Relaxed structures: P-6m2 WC(11-20) on P-3m1 PtSe2(0001)

6 cells of WC(11-20) on 7 of PtSe2(0001), with [1-10-3] along [5-4-10]; the film is strained by +0.6% and −1.9% in the plane and +0.4% along its normal. The learned potential PET-MAD placed the film on the substrate, for up to three pairs of terminations. DFT then relaxed up to 6 Å on each side of the interface, with the rest of the substrate held and the rest of the film rigid, and the same atoms of each slab alone.

The interface (48 C, 21 Pt, 42 Se and 48 W atoms), relaxed in r2SCAN+rVV10:
159
Lattice="-1.8651 9.6915 0 -7.4606 -6.461 0 0 0 38.4" pbc="T T F"
Se -7.455 -2.155 6.503
Se -3.725 -2.155 6.503
Se -5.59 1.076 6.503
Se -1.86 1.076 6.503
Se -7.455 4.306 6.503
Se -3.725 4.306 6.503
Se -1.86 7.537 6.503
Pt -5.59 -3.232 7.808
Pt -7.455 -0.001 7.808
Pt -3.725 -0.001 7.808
Pt -9.32 3.23 7.808
Pt -5.59 3.23 7.808
Pt -1.86 3.229 7.808
Pt -3.725 6.46 7.808
Se -7.458 -4.309 9.095
Se -5.593 -1.078 9.095
Se -1.863 -1.078 9.095
Se -7.458 2.153 9.095
Se -3.728 2.153 9.095
Se -5.593 5.383 9.095
Se -1.863 5.383 9.095
Se -7.461 -2.154 11.794
Se -3.73 -2.154 11.794
Se -5.595 1.077 11.794
Se -1.865 1.077 11.794
Se -7.461 4.307 11.794
Se -3.73 4.307 11.794
Se -1.865 7.538 11.794
Pt -5.595 -3.231 13.097
Pt -7.461 0 13.097
Pt -3.73 0 13.097
Pt 0 0 13.097
Pt -5.595 3.231 13.097
Pt -1.865 3.231 13.097
Pt -3.73 6.461 13.097
Se -7.461 -4.307 14.4
Se -5.595 -1.077 14.4
Se -1.865 -1.077 14.4
Se -7.461 2.154 14.4
Se -3.73 2.154 14.4
Se -5.595 5.384 14.4
Se -1.865 5.384 14.4
Se -1.895 1.016 16.79
Se -3.748 4.329 16.895
Se -1.851 7.484 16.883
Se -7.41 -2.234 17.004
Se -3.773 -2.183 16.979
Se -5.686 1.019 16.966
Se -7.484 4.339 16.989
Pt -1.897 3.151 18.118
Pt -1.9 9.649 18.126
Pt -3.74 0.003 18.177
Pt -5.642 3.231 18.209
Pt -3.7 6.452 18.213
Pt -7.51 -0.084 18.252
Pt -5.639 -3.278 18.392
Se -3.751 2.172 19.39
Se -1.863 -0.959 19.477
Se -1.914 5.252 19.527
Se -7.662 -4.486 19.63
Se -5.504 5.385 19.584
Se -7.658 2.006 19.662
Se -5.475 -1.134 19.816
W -1.423 0.256 21.843
W -5.13 -2.981 21.879
W -6.994 -0.817 21.916
W -8.843 1.356 21.909
W -3.307 2.394 21.888
W -5.148 4.546 21.938
C -7.2 -2.841 22.014
C -3.445 0.351 22.041
C -5.353 2.517 22.046
C -7.217 4.676 22.037
C -1.587 5.776 22.014
C -3.418 7.88 22.067
W -6.962 -4.559 23.305
C -5.415 -1.345 23.293
W -3.236 -1.331 23.3
C -7.277 0.822 23.318
W -5.1 0.831 23.306
C -1.687 1.897 23.277
C -9.156 2.99 23.301
W -6.962 2.985 23.32
C -3.557 4.041 23.304
W -1.371 4.056 23.293
C -5.437 6.204 23.308
W -3.236 6.211 23.299
C -7.288 -2.951 24.77
W -5.108 -2.946 24.778
W -6.977 -0.795 24.779
C -3.555 0.276 24.776
W -1.375 0.284 24.776
W -8.841 1.363 24.783
C -5.415 2.431 24.789
W -3.238 2.438 24.786
C -7.288 4.59 24.783
W -5.104 4.592 24.794
C -1.692 5.664 24.772
C -3.56 7.819 24.778
W -6.975 -4.564 26.227
C -5.424 -1.338 26.236
W -3.246 -1.335 26.227
C -7.289 0.816 26.238
W -5.11 0.816 26.23
C -1.69 1.894 26.236
C -9.153 2.971 26.238
W -6.974 2.973 26.232
C -3.555 4.049 26.241
W -1.378 4.051 26.226
C -5.423 6.203 26.239
W -3.244 6.205 26.229
C -7.293 -2.955 27.691
W -5.11 -2.95 27.694
W -6.975 -0.796 27.694
C -3.562 0.275 27.691
W -1.379 0.281 27.694
W -8.84 1.358 27.694
C -5.428 2.429 27.691
W -3.245 2.435 27.694
C -7.293 4.583 27.691
W -5.11 4.588 27.694
C -1.697 5.659 27.691
C -3.562 7.813 27.691
W -6.97 -4.56 29.144
C -5.425 -1.338 29.145
W -3.24 -1.33 29.144
C -7.29 0.816 29.145
W -5.105 0.824 29.144
C -1.695 1.893 29.145
C -9.155 2.969 29.145
W -6.97 2.978 29.144
C -3.56 4.046 29.145
W -1.375 4.054 29.144
C -5.425 6.2 29.145
W -3.24 6.208 29.144
C -7.284 -2.947 30.621
W -5.106 -2.943 30.647
W -6.971 -0.79 30.647
C -3.553 0.284 30.621
W -1.375 0.287 30.647
W -8.836 1.364 30.647
C -5.418 2.438 30.621
W -3.24 2.441 30.647
C -7.284 4.591 30.621
W -5.106 4.595 30.647
C -1.688 5.668 30.621
C -3.553 7.822 30.621
C -5.337 -1.263 31.926
C -7.202 0.89 31.926
C -1.607 1.967 31.926
C -9.068 3.044 31.926
C -3.472 4.121 31.926
C -5.337 6.275 31.926
W -7.04 -4.617 31.966
W -3.31 -1.387 31.966
W -5.175 0.767 31.966
W -7.04 2.92 31.966
W -1.445 3.997 31.966
W -3.31 6.151 31.966

The strained slab of P-6m2 WC(11-20) alone (48 C and 48 W atoms), relaxed in r2SCAN+rVV10:
96
Lattice="-1.8651 9.6915 0 -7.4606 -6.461 0 0 0 23.04" pbc="T T F"
W -5.195 -3.059 6.51
W -7.06 -0.906 6.51
W -1.465 0.171 6.51
W -8.926 1.248 6.51
W -3.33 2.325 6.51
W -5.195 4.479 6.51
C -7.224 -2.935 6.554
C -3.494 0.296 6.554
C -5.359 2.45 6.554
C -7.224 4.603 6.554
C -1.629 5.68 6.554
C -3.494 7.834 6.554
W -6.998 -4.62 7.872
C -5.436 -1.388 7.875
W -3.268 -1.39 7.872
C -7.301 0.766 7.875
W -5.133 0.764 7.872
C -1.706 1.843 7.875
C -9.166 2.92 7.875
W -6.998 2.918 7.872
C -3.571 3.996 7.875
W -1.402 3.995 7.872
W -3.268 6.148 7.872
C -5.436 6.15 7.875
C -7.315 -3.013 9.343
W -5.134 -3.009 9.343
W -6.999 -0.855 9.343
C -3.585 0.217 9.343
W -1.403 0.222 9.343
W -8.864 1.299 9.343
C -5.45 2.371 9.343
W -3.268 2.375 9.343
C -7.315 4.525 9.343
W -5.134 4.529 9.343
C -1.72 5.601 9.343
C -3.585 7.755 9.343
W -7.002 -4.627 10.792
C -5.45 -1.4 10.8
W -3.272 -1.396 10.792
C -7.315 0.754 10.8
W -5.137 0.757 10.792
C -1.719 1.831 10.8
C -9.18 2.907 10.8
W -7.002 2.911 10.792
C -3.585 3.984 10.8
W -1.407 3.988 10.792
C -5.45 6.138 10.8
W -3.272 6.142 10.792
C -7.319 -3.017 12.253
W -5.136 -3.011 12.257
W -7.001 -0.858 12.257
C -3.589 0.213 12.253
W -1.406 0.219 12.257
W -8.866 1.296 12.257
C -5.454 2.367 12.253
W -3.271 2.373 12.257
C -7.319 4.521 12.253
W -5.136 4.527 12.257
C -1.724 5.598 12.253
C -3.589 7.751 12.253
W -6.996 -4.622 13.706
C -5.451 -1.4 13.707
W -3.266 -1.392 13.706
C -7.316 0.754 13.707
W -5.131 0.762 13.706
C -1.721 1.831 13.707
C -9.182 2.908 13.707
W -6.996 2.916 13.706
C -3.586 3.984 13.707
W -1.401 3.993 13.706
C -5.451 6.138 13.707
W -3.266 6.146 13.706
C -7.31 -3.009 15.183
W -5.132 -3.005 15.209
W -6.997 -0.851 15.209
C -3.579 0.222 15.183
W -1.401 0.226 15.209
W -8.862 1.302 15.209
C -5.444 2.376 15.183
W -3.267 2.379 15.209
C -7.31 4.529 15.183
W -5.132 4.533 15.209
C -1.714 5.606 15.183
C -3.579 7.76 15.183
W -7.066 -4.679 16.529
W -3.336 -1.449 16.529
C -5.363 -1.325 16.488
W -5.201 0.705 16.529
C -7.229 0.829 16.488
C -1.633 1.906 16.488
W -7.066 2.858 16.529
C -9.094 2.982 16.488
W -1.471 3.935 16.529
C -3.498 4.059 16.488
W -3.336 6.089 16.529
C -5.363 6.213 16.488
